Relaxed point defects in VCu3Te4 (P-43m)

Each is one defect in a periodic cell, named by the atoms that it adds and removes. Nearby atoms may have rearranged, and its site needn't be the most stable one. Unless it was free, the lattice is the bulk crystal's, which may come from another functional.

One Te vacancy (Cu18Te23V6, charge +1, atomic moments summing to 0.9 μB), loosely relaxed in r2SCAN+rVV10:
47
Lattice="-5.8457 -5.8457 5.8457 -5.8457 5.8457 5.8457 -5.8457 0 -11.6914" pbc="T T T"
Cu -6.075 -0.212 -8.596
Te -10.167 -1.501 -7.309
Te -7.337 1.517 -7.335
V -11.656 -0.007 -5.806
Cu -8.747 0.015 -5.834
V -5.824 0.032 -5.84
Cu -11.658 2.879 -5.825
Te -7.302 -1.46 -4.357
Te -13.157 -1.495 -4.321
Te -10.17 1.482 -4.329
Cu -11.674 0.013 -2.898
Cu -5.832 0.026 -2.919
Te -7.32 -4.344 -1.491
Te -10.191 -1.463 -1.465
Te -4.37 -1.482 -1.495
Te -13.163 1.519 -1.491
Te -7.322 1.487 -1.474
Te -10.17 4.389 -1.5
Cu -14.41 -0.208 -0.222
Cu -8.757 -5.807 -0.001
Cu -11.686 -2.896 0.007
Cu -5.841 -2.916 0.005
V -11.669 0.028 0.023
Cu -8.75 0.009 0.022
V -5.842 -0.001 0.008
Cu -2.957 0 0
Cu -5.838 2.931 0.005
Cu -11.666 2.952 0.001
Te -10.194 -4.335 1.487
Te -13.166 -1.47 1.518
Te -7.312 -1.478 1.502
Te -10.186 1.506 1.494
Te -4.35 1.486 1.492
Te -7.342 4.37 1.472
Cu -11.669 0.024 2.935
Cu -5.811 -0.012 2.942
Te -7.39 -4.388 4.303
Te -4.383 4.33 4.317
Te -10.194 -1.47 4.371
Te -7.3 1.456 4.385
Cu -6.052 -2.772 5.643
V -11.691 0.006 5.844
V -5.946 5.761 5.766
Cu -8.749 -0.005 5.871
Te -10.194 1.487 7.332
Te -7.386 4.299 7.302
Cu -11.693 0.007 8.727

One Te vacancy (Cu18Te23V6, charge -1, atomic moments summing to 1 μB), loosely relaxed in r2SCAN+rVV10:
47
Lattice="-5.8457 -5.8457 5.8457 -5.8457 5.8457 5.8457 -5.8457 0 -11.6914" pbc="T T T"
Cu -5.678 0.394 -9.25
Te -7.294 1.491 -7.428
Te -10.107 4.282 -7.367
Te -10.221 -1.677 -7.161
Cu -8.752 0.006 -5.909
V -5.847 0.079 -5.888
V -11.658 -0.082 -5.8
Cu -11.35 -3.533 -5.411
Te -13.037 -1.652 -4.352
Te -7.282 -1.458 -4.419
Te -10.193 1.453 -4.355
Te -13.178 4.311 -4.283
Cu -11.747 0.016 -2.901
Cu -5.833 0.021 -2.938
Te -10.243 4.595 -1.664
Te -7.306 -4.324 -1.486
Te -4.347 -1.456 -1.481
Te -7.338 1.471 -1.477
Te -10.259 -1.454 -1.446
Te -13.262 1.495 -1.447
Cu -11.64 3.017 -0.156
Cu -8.8 -5.774 -0.02
Cu -5.791 -2.933 0.017
Cu -11.831 -2.834 0.028
Cu -8.777 0.004 0.027
V -5.85 -0.014 0.007
Cu -2.913 0 0.041
V -11.731 0.073 0.004
Cu -5.855 2.916 0.014
Cu -14.999 0.308 0.134
Te -13.331 -1.289 1.447
Te -10.215 1.564 1.443
Te -10.246 -4.27 1.473
Te -7.317 -1.507 1.489
Te -4.381 1.442 1.522
Te -7.372 4.392 1.454
Cu -11.688 0.037 2.894
Cu -5.778 -0.139 2.991
Te -10.23 -1.491 4.342
Te -7.279 -4.34 4.396
Te -7.295 1.373 4.395
V -11.702 -0.007 5.833
Cu -5.842 2.884 5.833
V -5.907 5.699 5.761
Cu -8.709 -0.146 5.889
Te -10.165 1.403 7.321
Cu -11.674 -0.06 8.763

One Cu vacancy (Cu17Te24V6, charge -1), relaxed in r2SCAN+rVV10:
47
Lattice="-5.8457 -5.8457 5.8457 -5.8457 5.8457 5.8457 -5.8457 0 -11.6914" pbc="T T T"
Cu -5.848 0.02 -8.799
Te -7.324 1.484 -7.331
V -5.846 -0.006 -5.855
Cu -11.69 -2.94 -5.829
V -11.694 -0.004 -5.839
Cu -8.767 0.004 -5.847
Te -10.167 -4.447 -4.45
Te -7.321 -1.489 -4.373
Te -10.211 1.485 -4.367
Te -13.165 -1.476 -4.348
Cu -11.687 0.017 -2.9
Cu -5.848 0.004 -2.93
Te -7.316 -4.379 -1.498
Te -10.179 -1.5 -1.51
Te -4.363 -1.476 -1.485
Te -7.33 1.483 -1.49
Te -10.216 4.373 -1.504
Te -16.029 -1.408 -1.411
Te -13.211 1.399 -1.403
Cu -11.689 -2.904 0.004
Cu -5.846 -2.923 -0.001
V -11.658 -0.004 -0.003
Cu -8.772 0.004 -0.004
V -5.848 0 0.001
Cu -2.918 0.004 0.001
V -0.035 -0.002 0.001
Cu -11.685 2.904 -0.024
Cu -5.845 2.926 0
Te -13.199 -1.411 1.407
Te -10.205 -4.368 1.473
Te -7.329 -1.478 1.484
Te -1.51 -1.501 1.507
Te -10.178 1.503 1.495
Te -4.359 1.482 1.487
Te -7.332 4.364 1.482
Cu -11.677 -0.018 2.893
Cu -5.843 0.005 2.925
Te -7.354 -4.343 4.346
Te -10.201 -1.482 4.364
Te -4.367 -1.484 4.366
Te -7.329 1.481 4.363
Cu -14.615 -0.001 5.833
V -11.691 -0.007 5.846
Cu -5.847 2.943 5.836
Cu -8.763 0.002 5.852
Te -10.213 1.471 7.335
Cu -11.696 -0.012 8.79

One V vacancy (Cu18Te24V5, charge -5), relaxed in r2SCAN+rVV10:
47
Lattice="-5.8457 -5.8457 5.8457 -5.8457 5.8457 5.8457 -5.8457 0 -11.6914" pbc="T T T"
Cu -5.846 -0.02 -8.926
Te -7.289 1.43 -7.36
Cu -8.776 0.007 -5.85
Cu -11.688 -3.05 -5.847
V -5.844 -0.004 -5.829
Te -7.342 -1.494 -4.357
Te -10.24 1.533 -4.415
Te -10.106 -4.262 -4.258
Cu -11.688 0.011 -2.946
Cu -5.844 -0.005 -2.92
Te -15.92 -1.589 -1.613
Te -7.343 -4.361 -1.502
Te -10.203 -1.483 -1.503
Te -13.182 1.436 -1.456
Te -7.35 1.507 -1.512
Te -10.237 4.393 -1.509
Te -4.336 -1.442 -1.439
Cu -11.693 -2.927 -0.006
Cu -5.841 -2.924 0
Cu -14.76 0.006 -0.006
V -11.665 0.005 0.012
Cu -8.77 0.015 -0.003
V -5.881 0.002 -0.013
Cu -2.757 -0.004 -0.003
Cu -11.687 2.922 -0.004
Cu -5.848 2.922 0
Cu -8.765 5.831 -0.002
Te -13.194 -1.449 1.433
Te -4.341 1.432 1.436
Te -10.187 -4.361 1.493
Te -7.336 -1.486 1.5
Te -10.185 1.507 1.505
Te -7.299 4.387 1.506
Te -1.618 -1.601 1.609
Cu -11.689 -0.007 2.913
Cu -5.84 0.011 2.932
Te -7.425 -4.258 4.252
Te -10.191 -1.488 4.355
Te -4.384 -1.51 4.384
Te -7.286 1.536 4.399
V -11.694 0 5.834
Cu -8.753 0.013 5.845
V -5.847 -0.008 5.844
Cu -5.845 3.137 5.845
Te -7.305 -1.511 7.303
Te -10.233 1.438 7.349
Cu -11.687 -0.008 8.908

One V vacancy (Cu18Te24V5, charge -4, atomic moments summing to 0.8 μB), relaxed in r2SCAN+rVV10:
47
Lattice="-5.8457 -5.8457 5.8457 -5.8457 5.8457 5.8457 -5.8457 0 -11.6914" pbc="T T T"
Te -7.405 -1.551 -10.11
Cu -5.859 -0.004 -8.84
Te -7.313 1.462 -7.331
Cu -8.776 0.005 -5.848
V -5.846 -0.004 -5.829
Te -10.196 -4.358 -4.351
Te -7.349 -1.492 -4.356
Te -10.237 1.523 -4.406
Cu -11.689 0.009 -2.942
Cu -5.847 -0.009 -2.92
Te -15.934 -1.575 -1.599
Te -7.345 -4.364 -1.511
Te -10.205 -1.485 -1.5
Te -13.172 1.46 -1.474
Te -7.348 1.498 -1.508
Te -10.229 4.386 -1.497
Te -4.338 -1.451 -1.448
Cu -11.684 -2.924 0.005
Cu -5.846 -2.925 -0.007
Cu -14.693 -0.004 -0.03
V -11.675 0.004 0.006
Cu -8.769 0.008 -0.004
V -5.871 0.004 -0.009
Cu -2.819 -0.002 0.009
Cu -11.687 2.925 0
Cu -5.85 2.926 -0.003
Cu -8.764 5.841 0.001
Te -13.19 -1.46 1.446
Te -10.187 -4.367 1.503
Te -7.331 -1.489 1.495
Te -10.186 1.498 1.498
Te -4.354 1.452 1.45
Te -7.288 4.395 1.506
Cu -11.686 -0.009 2.912
Cu -5.842 0.011 2.928
Te -7.386 -4.291 4.302
Te -10.187 -1.487 4.355
Te -4.366 -1.5 4.361
Te -7.289 1.524 4.396
Cu -5.845 -2.987 5.839
V -11.691 0.004 5.826
Cu -8.757 0.011 5.845
V -5.845 -0.023 5.846
Cu -5.84 3.089 5.838
Te -7.325 -1.502 7.321
Te -10.223 1.454 7.336
Cu -11.676 0.003 8.873

One interstitial Te atom (Cu18Te25V6, charge -2), loosely relaxed in r2SCAN+rVV10:
49
Lattice="-5.8457 -5.8457 5.8457 -5.8457 5.8457 5.8457 -5.8457 0 -11.6914" pbc="T T T"
Cu -6.016 -0.115 -8.76
Te -7.305 1.632 -7.422
Te -10.178 -1.485 -7.349
Cu -8.837 0.214 -6.004
V -5.793 0.132 -5.947
Te -10.586 -4.4 -4.421
Te -7.335 -1.078 -4.43
Te -10.266 1.522 -4.39
Cu -11.68 -0.018 -2.935
Cu -5.754 0.167 -2.911
Te -10.109 -1.474 -1.604
Te -4.403 -1.503 -1.553
Te -13.202 1.492 -1.648
Te -10.188 4.356 -1.566
Te -7.328 1.514 -1.477
Te -7.298 -4.421 -1.143
Cu -11.598 -2.814 -0.101
Cu -2.962 -0.025 -0.08
Cu -14.687 -0.001 -0.007
Cu -8.786 0.001 -0.038
V -5.848 -0.014 -0.025
Cu -5.813 2.911 -0.005
Cu -11.7 3.029 -0.005
Cu -5.725 -2.889 0.118
V -11.738 0.072 0.051
Cu -8.819 5.699 0.116
Te -10.144 -4.258 1.427
Te -13.152 -1.629 1.47
Te -7.333 -1.467 1.47
Te -4.337 1.449 1.453
Te -10.041 1.517 1.501
Te -7.308 4.251 1.542
Te -13.348 1.72 1.659
Cu -5.822 -0.018 2.9
Cu -11.666 -0.007 2.983
Te -7.415 -4.407 4.227
Te -10.148 -1.541 4.345
Te -7.342 1.447 4.312
Te -4.346 4.29 4.338
Cu -5.997 -2.882 5.678
Cu -8.778 0 5.826
V -5.854 -0.013 5.812
Cu -5.902 2.918 5.794
V -5.974 5.77 5.755
V -11.626 -0.09 5.945
Te -7.342 -1.471 7.299
Te -7.454 4.284 7.273
Te -10.14 1.439 7.409
Cu -11.674 -0.065 8.772

One interstitial Te atom (Cu18Te25V6, charge -1, atomic moments summing to 2.8 μB), loosely relaxed in r2SCAN+rVV10:
49
Lattice="-5.8457 -5.8457 5.8457 -5.8457 5.8457 5.8457 -5.8457 0 -11.6914" pbc="T T T"
Cu -5.999 -0.094 -8.747
Te -7.336 1.614 -7.403
Cu -8.829 0.132 -6.005
V -5.814 0.146 -5.915
Te -10.562 -4.366 -4.4
Te -7.356 -1.149 -4.392
Te -10.244 1.492 -4.408
Cu -11.667 -0.042 -2.974
Cu -5.747 0.126 -2.915
Te -13.199 1.519 -1.69
Te -10.108 -1.518 -1.607
Te -16.032 -1.498 -1.491
Te -4.381 -1.5 -1.536
Te -7.322 1.497 -1.49
Te -10.204 4.349 -1.531
Te -7.323 -4.391 -1.157
Cu -11.629 -2.83 -0.066
V -0.138 -0.062 -0.081
Cu -2.96 -0.01 -0.059
Cu -14.673 0.026 -0.01
V -11.724 0.048 0.044
Cu -8.777 -0.003 -0.042
V -5.841 -0.002 -0.022
Cu -5.816 2.915 -0.029
Cu -11.695 3.01 0.003
Cu -5.729 -2.884 0.108
Cu -8.818 5.713 0.119
Te -4.338 1.473 1.45
Te -10.139 -4.263 1.458
Te -13.254 -1.682 1.512
Te -7.331 -1.461 1.465
Te -9.999 1.565 1.528
Te -7.296 4.265 1.542
Te -13.289 1.607 1.606
Cu -5.838 0.009 2.889
Cu -11.69 -0.009 2.967
Te -7.423 -4.397 4.238
Te -10.178 -1.499 4.329
Te -4.36 -1.489 4.303
Te -7.339 1.478 4.312
Cu -5.983 -2.887 5.669
Cu -8.772 0.01 5.81
V -5.858 -0.005 5.788
Cu -5.87 2.925 5.804
V -11.633 -0.074 5.953
Te -7.34 -1.478 7.273
Te -7.431 4.297 7.282
Te -10.135 1.456 7.397
Cu -11.674 -0.028 8.772

One interstitial Cu atom (Cu19Te24V6, charge +1), relaxed in r2SCAN+rVV10:
49
Lattice="-5.8457 -5.8457 5.8457 -5.8457 5.8457 5.8457 -5.8457 0 -11.6914" pbc="T T T"
Te -7.324 -1.473 -10.208
Cu -5.833 -0.02 -8.756
Te -7.329 1.462 -7.33
Cu -8.777 -0.012 -5.856
V -11.692 -5.84 -5.837
V -5.853 -0.014 -5.829
Cu -11.688 2.931 -5.844
Te -10.198 1.483 -4.373
Te -10.222 -4.327 -4.32
Te -7.369 -1.472 -4.313
Cu -11.662 -0.027 -2.949
Cu -5.832 0 -2.912
Te -7.371 -4.327 -1.469
Te -10.2 -1.496 -1.496
Te -4.348 -1.48 -1.487
Te -16.041 -1.45 -1.464
Te -13.164 1.457 -1.533
Te -7.325 1.49 -1.493
Te -10.231 4.332 -1.448
Cu -11.667 -2.945 -0.019
Cu -5.838 -2.91 -0.002
Cu -14.585 0.029 0.031
V -11.689 -0.018 -0.008
Cu -8.743 -0.026 -0.037
V -5.84 0.002 0.001
Cu -2.921 0.007 0
Cu -11.732 2.881 0.038
Cu -5.845 2.93 -0.003
Cu -8.773 5.832 0
Te -10.199 -4.375 1.489
Te -13.166 -1.535 1.474
Te -7.322 -1.478 1.488
Te -10.158 1.454 1.462
Te -4.352 1.493 1.478
Te -7.321 4.371 1.489
Cu -13.334 1.633 1.649
Cu -11.723 0.026 2.889
Cu -5.841 0.01 2.917
Te -10.232 -1.454 4.342
Te -4.366 -1.484 4.347
Te -7.325 -4.363 4.365
Te -7.322 1.493 4.354
Cu -5.849 -2.912 5.841
V -11.697 0.004 5.844
Cu -8.768 0.01 5.83
V -5.85 -0.001 5.838
Te -7.342 -1.478 7.32
Te -10.206 1.483 7.318
Cu -11.687 0.009 8.77

One interstitial V atom (Cu18Te24V7, charge +5), loosely relaxed in r2SCAN+rVV10:
49
Lattice="-5.8457 -5.8457 5.8457 -5.8457 5.8457 5.8457 -5.8457 0 -11.6914" pbc="T T T"
Cu -5.923 -0.116 -8.7
Te -7.375 1.442 -7.306
Cu -11.602 -2.943 -5.858
V -5.835 -0.002 -5.859
Cu -11.589 2.918 -5.883
V -8.767 -2.935 -5.837
Cu -8.762 -0.142 -5.847
V -11.698 -0.005 -5.832
Te -10.156 1.439 -4.389
Te -10.223 -4.374 -4.22
Te -7.315 -1.506 -4.213
Cu -11.618 -0.104 -2.99
Cu -5.799 0.1 -2.848
Te -13.169 1.481 -1.628
Te -4.346 -1.472 -1.488
Te -15.999 -1.433 -1.502
Te -7.361 1.515 -1.463
Te -7.367 -4.362 -1.439
Te -10.238 -1.494 -1.397
Te -10.198 4.332 -1.433
Cu -11.789 -2.923 0.033
Cu -5.847 -2.903 -0.002
V -11.708 0.003 0.049
Cu -8.764 0.02 0.01
V -5.846 0.01 -0.002
Cu -2.923 0.017 -0.013
Cu -14.615 0.113 0
Cu -11.773 2.904 0.006
Cu -5.847 2.941 0.001
Cu -8.755 5.827 0.038
Te -10.226 -4.359 1.445
Te -7.344 -1.474 1.484
Te -13.228 -1.433 1.501
Te -10.222 1.472 1.493
Te -4.329 1.513 1.459
Te -7.313 4.366 1.52
Cu -5.881 0.084 2.843
Cu -11.722 0.029 2.953
Te -4.361 -1.508 4.215
Te -10.218 -1.485 4.33
Te -7.308 -4.373 4.35
Te -7.298 1.48 4.387
V -11.691 -0.013 5.846
Cu -8.773 -0.018 5.803
Te -7.301 4.34 7.241
Te -7.33 -1.513 7.277
Te -10.163 1.488 7.275
Cu -11.648 0.037 8.734
V -11.683 -0.004 11.646

One interstitial V atom (Cu18Te24V7, charge +3), relaxed in r2SCAN+rVV10:
49
Lattice="-5.8457 -5.8457 5.8457 -5.8457 5.8457 5.8457 -5.8457 0 -11.6914" pbc="T T T"
Cu -5.839 0.005 -8.787
Te -7.334 1.469 -7.327
Cu -11.659 -2.909 -5.873
Cu -8.774 -0.03 -5.858
V -5.837 0.001 -5.861
Cu -11.679 2.919 -5.834
Te -10.191 1.47 -4.357
Te -10.172 -4.329 -4.348
Te -7.342 -1.502 -4.344
Cu -11.682 -0.023 -2.94
Cu -5.83 -0.012 -2.933
Te -10.178 -1.539 -1.551
Te -7.351 -4.332 -1.527
Te -4.332 -1.467 -1.501
Te -13.214 1.489 -1.469
Te -7.347 1.481 -1.526
Te -10.192 4.375 -1.519
Cu -5.841 -2.901 -0.051
Cu -14.677 -0.056 -0.058
V -11.649 -0.084 -0.074
Cu -8.771 -0.026 -0.064
Cu -11.65 2.963 -0.053
Cu -11.682 -2.928 -0.02
V -5.855 0.003 -0.022
Cu -2.922 0.018 -0.003
Cu -5.872 2.924 -0.034
V -13.087 1.385 1.372
Te -10.202 -4.369 1.461
Te -13.214 -1.466 1.5
Te -7.341 -1.483 1.457
Te -1.478 -1.463 1.474
Te -10.226 1.478 1.478
Te -4.376 1.495 1.455
Te -7.33 4.39 1.467
Cu -11.648 -0.049 2.947
Cu -5.859 0.01 2.897
Te -4.361 -1.466 4.321
Te -4.396 4.346 4.313
Te -7.32 -4.354 4.365
Te -10.179 -1.5 4.37
Te -7.324 1.494 4.36
Cu -14.608 0.001 5.812
V -11.678 -0.007 5.832
Cu -8.759 0.012 5.838
V -5.845 -0.003 5.836
V -5.856 5.837 5.821
Te -7.331 -1.498 7.315
Te -10.214 1.501 7.292
Cu -11.691 0.037 8.741

One interstitial V atom (Cu18Te24V7, charge +4, atomic moments summing to 1.2 μB), relaxed in r2SCAN+rVV10:
49
Lattice="-5.8457 -5.8457 5.8457 -5.8457 5.8457 5.8457 -5.8457 0 -11.6914" pbc="T T T"
Cu -5.941 -0.135 -8.689
Te -7.378 1.442 -7.314
Cu -11.613 -2.947 -5.859
V -5.832 0.008 -5.855
Cu -11.592 2.915 -5.872
V -8.767 -2.934 -5.837
Cu -8.763 -0.125 -5.847
V -11.701 0.005 -5.834
Te -10.152 1.44 -4.381
Te -10.26 -4.419 -4.224
Te -7.279 -1.465 -4.212
Cu -11.599 -0.125 -3.001
Cu -5.781 0.12 -2.837
Te -13.123 1.441 -1.623
Te -7.358 -4.352 -1.452
Te -4.35 -1.471 -1.488
Te -16.006 -1.445 -1.506
Te -7.361 1.521 -1.463
Te -10.22 -1.516 -1.408
Te -10.197 4.333 -1.429
Cu -11.786 -2.927 0.023
Cu -5.847 -2.906 0
V -11.692 -0.019 0.043
Cu -8.764 0.014 0.004
V -5.848 0.01 -0.001
Cu -2.924 0.012 -0.009
Cu -14.614 0.097 -0.003
Cu -11.763 2.902 0.012
Cu -5.847 2.944 0.001
Cu -8.752 5.843 0.033
Te -10.218 -4.339 1.447
Te -7.343 -1.473 1.484
Te -13.221 -1.445 1.503
Te -10.219 1.469 1.493
Te -4.329 1.518 1.458
Te -7.315 4.372 1.518
Cu -5.9 0.105 2.833
Cu -11.721 0.027 2.953
Te -4.401 -1.467 4.216
Te -7.313 -4.375 4.348
Te -10.217 -1.481 4.33
Te -7.306 1.498 4.39
V -11.691 -0.005 5.845
Cu -8.777 -0.007 5.806
V -5.851 5.822 5.804
Te -7.319 4.322 7.249
Te -7.333 -1.513 7.274
Te -10.167 1.496 7.287
Cu -11.649 0.036 8.733

One interstitial V atom (Cu18Te24V7, charge +2, atomic moments summing to 2.7 μB), loosely relaxed in r2SCAN+rVV10:
49
Lattice="-5.8457 -5.8457 5.8457 -5.8457 5.8457 5.8457 -5.8457 0 -11.6914" pbc="T T T"
Cu -5.857 -0.006 -8.798
Te -7.336 1.479 -7.35
Cu -8.772 -0.013 -5.878
V -5.831 0.009 -5.874
Te -10.221 -4.339 -4.364
Te -7.346 -1.47 -4.354
Te -10.189 1.48 -4.379
Cu -11.66 -0.028 -2.965
Cu -5.821 -0.007 -2.94
Te -7.34 -4.328 -1.496
Te -10.192 -1.518 -1.523
Te -4.337 -1.472 -1.503
Te -13.173 1.476 -1.508
Te -7.335 1.478 -1.53
Te -10.183 4.396 -1.526
Cu -14.664 -0.051 -0.076
V -11.651 -0.054 -0.059
Cu -8.736 -0.038 -0.058
Cu -11.634 2.965 -0.064
Cu -11.678 -2.945 -0.027
Cu -5.819 -2.909 -0.026
V -5.848 -0.003 -0.02
Cu -2.926 0.012 -0.005
Cu -5.873 2.911 -0.02
Te -10.194 -4.363 1.47
Te -13.183 -1.478 1.479
Te -7.326 -1.494 1.47
Te -1.492 -1.482 1.467
V -13.206 1.522 1.505
Te -10.186 1.469 1.456
Te -4.372 1.488 1.463
Te -7.342 4.365 1.47
Cu -5.856 0.009 2.901
Cu -11.622 -0.049 2.951
Te -7.335 -4.365 4.347
Te -4.368 -1.475 4.324
Te -4.403 4.343 4.307
Te -10.179 -1.512 4.386
Te -7.334 1.483 4.352
Cu -5.842 -2.914 5.806
Cu -14.6 0.004 5.827
V -11.677 -0.019 5.84
Cu -8.758 0.007 5.845
V -5.85 -0.005 5.831
Cu -5.846 2.915 5.842
V -5.862 5.826 5.811
Te -7.332 -1.497 7.318
Te -10.206 1.487 7.312
Cu -11.707 0.013 8.736

Te in place of one Cu atom (Cu17Te25V6, charge +3), relaxed in r2SCAN+rVV10:
48
Lattice="-5.8457 -5.8457 5.8457 -5.8457 5.8457 5.8457 -5.8457 0 -11.6914" pbc="T T T"
Cu -6.032 -0.067 -8.751
Te -7.36 1.534 -7.293
V -5.834 -0.007 -5.88
V -11.71 0.007 -5.819
Cu -8.769 -0.013 -5.84
Te -7.288 -1.511 -4.393
Te -10.188 1.539 -4.396
Te -10.622 -4.26 -4.318
Te -13.182 -1.457 -4.27
Cu -11.515 -0.076 -2.951
Cu -5.815 -0.019 -2.96
Te -10.213 4.38 -1.593
Te -9.973 -1.503 -1.539
Te -4.384 -1.512 -1.505
Te -12.816 1.524 -1.523
Te -7.264 1.498 -1.54
Cu -11.486 -2.975 -0.137
Cu -5.849 -2.927 -0.001
V -11.351 -0.014 0.013
Cu -8.613 0.01 -0.024
V -5.846 -0.01 -0.002
Cu -3.076 0.007 0.015
V -0.343 0.003 -0.014
Cu -5.846 2.937 -0.002
Te -14.618 -0.106 0.068
Cu -11.51 2.959 0.066
Te -10.14 -4.429 1.442
Te -7.395 4.366 1.409
Te -7.306 -1.506 1.502
Te -1.707 -1.506 1.522
Te -9.958 1.53 1.481
Te -4.415 1.505 1.525
Te -12.627 -1.598 1.614
Cu -5.864 -0.007 2.943
Cu -11.43 0.124 2.98
Te -4.854 4.287 4.241
Te -7.578 -4.323 4.336
Te -13.112 1.487 4.283
Te -10.128 -1.48 4.443
Te -4.399 -1.493 4.384
Te -7.383 1.433 4.38
Cu -6.052 -2.86 5.733
Cu -14.595 0.006 5.708
V -11.688 0.001 5.847
Cu -8.779 0.033 5.965
Cu -6.032 2.887 5.954
Te -10.257 1.501 7.395
Cu -11.923 0.127 8.705

Te in place of one Cu atom (Cu17Te25V6, charge +1), loosely relaxed in r2SCAN+rVV10:
48
Lattice="-5.8457 -5.8457 5.8457 -5.8457 5.8457 5.8457 -5.8457 0 -11.6914" pbc="T T T"
Cu -5.811 0.005 -8.735
Te -7.341 1.466 -7.32
Cu -8.765 -0.032 -5.851
V -5.842 -0.008 -5.821
Te -10.192 1.463 -4.389
Te -13.071 4.405 -4.421
Te -7.338 -1.478 -4.324
Te -10.37 -4.042 -4.07
Cu -11.726 0.013 -2.972
Cu -5.836 0.004 -2.909
Te -13.032 1.788 -1.774
Te -7.339 -4.353 -1.488
Te -4.35 -1.491 -1.493
Te -7.341 1.468 -1.469
Te -10.202 4.348 -1.461
Te -10.306 -1.423 -1.439
Cu -8.765 -5.836 -0.008
Cu -11.707 -2.951 0.008
Cu -5.848 -2.919 -0.002
V -17.365 -0.009 -0.032
V -11.864 0.005 0.025
Cu -8.786 0 0.009
V -5.847 -0.021 -0.003
Cu -2.9 -0.005 -0.018
Cu -11.725 2.95 0.026
Cu -5.849 2.922 0
Te -14.604 0.078 0.055
Te -10.194 -4.366 1.494
Te -7.345 -1.492 1.483
Te -10.278 1.446 1.455
Te -4.346 1.469 1.457
Te -7.351 4.365 1.468
Te -13.025 -1.774 1.777
Cu -5.855 0.004 2.895
Cu -11.698 -0.004 2.959
Te -4.481 4.095 4.073
Te -4.351 -1.472 4.314
Te -7.339 1.477 4.342
Te -7.25 -4.407 4.378
Te -10.189 -1.484 4.375
Cu -5.809 -2.891 5.803
V -11.695 -0.004 5.843
Cu -8.77 0.006 5.845
V -5.854 -0.008 5.814
Cu -5.818 2.892 5.813
Te -7.336 -1.5 7.3
Te -10.193 1.494 7.318
Cu -11.671 -0.008 8.72

Te in place of one V atom (Cu18Te25V5, charge +1, atomic moments summing to 1.5 μB), loosely relaxed in r2SCAN+rVV10:
48
Lattice="-5.8457 -5.8457 5.8457 -5.8457 5.8457 5.8457 -5.8457 0 -11.6914" pbc="T T T"
Te -7.45 -1.534 -9.988
Cu -5.853 0.025 -8.79
Te -10.163 -1.545 -7.277
Te -7.333 1.477 -7.317
Cu -11.699 -2.956 -5.816
V -11.641 -0.068 -5.778
Cu -8.748 -0.008 -5.839
V -5.848 0.007 -5.821
Cu -11.56 2.842 -5.74
Te -10.236 -4.45 -4.421
Te -7.322 -1.501 -4.357
Te -13.168 -1.521 -4.312
Te -10.131 1.428 -4.287
Cu -11.684 -0.017 -2.899
Cu -5.913 0.069 -2.937
Te -15.822 -1.568 -1.576
Te -7.32 -4.314 -1.526
Te -10.18 -1.501 -1.479
Te -4.498 -1.434 -1.478
Te -13.154 1.479 -1.471
Te -7.363 1.532 -1.469
Te -10.196 4.419 -1.494
Cu -8.779 -5.75 -0.042
Cu -11.693 -2.911 0
Cu -5.891 -2.899 0.045
Cu -14.615 0.008 -0.002
V -11.651 0.005 0.001
Cu -8.772 0.01 -0.006
V -5.911 0.05 0.038
Cu -11.66 2.94 -0.016
Cu -5.796 2.948 -0.047
Cu -3.01 0.088 0.055
Te -7.323 4.407 1.349
Te -10.208 -4.338 1.497
Te -13.156 -1.454 1.478
Te -7.361 -1.449 1.525
Te -10.172 1.515 1.475
Te -4.397 1.527 1.53
Cu -5.768 -0.07 2.94
Cu -11.671 0.037 2.905
Te -7.422 -4.171 4.303
Te -10.172 -1.436 4.337
Te -7.273 1.352 4.406
Te -7.004 4.635 4.703
V -11.662 0.059 5.794
Cu -8.762 -0.031 5.918
Te -10.174 1.534 7.314
Cu -11.63 0.065 8.71

Te in place of one V atom (Cu18Te25V5, charge -3), relaxed in r2SCAN+rVV10:
48
Lattice="-5.8457 -5.8457 5.8457 -5.8457 5.8457 5.8457 -5.8457 0 -11.6914" pbc="T T T"
Te -7.613 -1.715 -9.857
Cu -5.869 -0.003 -8.902
Te -10.238 -1.495 -7.297
Te -7.296 1.44 -7.347
Cu -2.945 -0.003 -5.863
Cu -8.77 0.004 -5.844
V -5.858 -0.014 -5.813
Te -13.142 -1.503 -4.385
Te -7.355 -1.511 -4.357
Te -10.191 1.498 -4.352
Te -10.072 -4.239 -4.24
Cu -11.685 -0.001 -2.925
Cu -5.864 -0.002 -2.935
Te -15.677 -1.71 -1.728
Te -7.346 -4.366 -1.491
Te -10.196 -1.499 -1.502
Te -4.387 -1.492 -1.5
Te -7.341 1.492 -1.505
Te -10.251 4.396 -1.517
Te -13.162 1.444 -1.444
Cu -11.701 -2.921 -0.005
Cu -5.853 -2.933 0.004
Cu -14.687 0.005 -0.002
V -11.64 -0.008 0.014
Cu -8.771 0.013 -0.011
V -5.869 -0.01 -0.016
Cu -2.955 -0.005 -0.019
Cu -11.68 2.927 0.004
Cu -5.851 2.922 -0.003
Te -10.212 -4.357 1.482
Te -13.181 -1.453 1.454
Te -7.342 -1.48 1.48
Te -10.186 1.502 1.505
Te -4.369 1.467 1.466
Te -7.363 4.347 1.462
Cu -11.7 0.008 2.915
Cu -5.846 0 2.925
Te -7.576 -4.03 4.139
Te -7.354 1.497 4.338
Te -10.216 -1.475 4.358
Te -6.287 5.355 5.399
Cu -5.847 -3.03 5.841
V -11.711 -0.006 5.844
V -5.862 0.026 5.842
Cu -5.838 2.876 5.829
Cu -8.762 0.002 5.853
Te -10.224 1.461 7.338
Cu -11.697 -0.046 8.729
